Relaxed crystal structures

Pb3ZnTa2O9 (Cm), relaxed in r2SCAN:
{"group": "Cm", "cell": {"a": 5.919, "b": 17.707, "c": 3.94, "beta": 90.41}, "sites": [["Pb", "2a", 0, 0, 0], ["Pb", "4b", 0.0647, 0.3553, 0.9761], ["Zn", "2a", 0.5195, 0, 0.4714], ["Ta", "4b", 0.094, 0.1722, 0.4664], ["O", "2a", 0.6169, 0, 0.9685], ["O", "4b", 0.13, 0.1727, 0.9612], ["O", "4b", 0.3638, 0.2516, 0.4574], ["O", "4b", 0.3651, 0.0984, 0.4615], ["O", "4b", 0.3915, 0.4112, 0.4513]]}

CdSn3Ta2O9 (Cm), relaxed in r2SCAN:
{"group": "Cm", "cell": {"a": 5.511, "b": 16.627, "c": 5.044, "beta": 87.47}, "sites": [["Sn", "2a", 0, 0, 0], ["Sn", "4b", 0.0578, 0.3619, 0.0168], ["Cd", "2a", 0.5248, 0, 0.4937], ["Ta", "4b", 0.0333, 0.1709, 0.436], ["O", "2a", 0.6267, 0, 0.8983], ["O", "4b", 0, 0.1584, 0.7886], ["O", "4b", 0.2353, 0.2641, 0.3471], ["O", "4b", 0.3043, 0.1007, 0.3368], ["O", "4b", 0.3259, 0.4144, 0.2773]]}

CdSn3Ta2O9 (Cm), relaxed in r2SCAN:
{"group": "Cm", "cell": {"a": 5.796, "b": 18.021, "c": 4.147, "beta": 89.79}, "sites": [["Sn", "2a", 0, 0, 0], ["Sn", "4b", 0.1313, 0.3535, -0.0034], ["Cd", "2a", 0.5055, 0, 0.4524], ["Ta", "4b", 0.1102, 0.1766, 0.4047], ["O", "2a", 0.6456, 0, 0.9301], ["O", "4b", 0.0983, 0.1774, 0.8464], ["O", "4b", 0.3052, 0.2652, 0.3274], ["O", "4b", 0.3729, 0.1126, 0.3449], ["O", "4b", 0.3977, 0.4096, 0.3105]]}
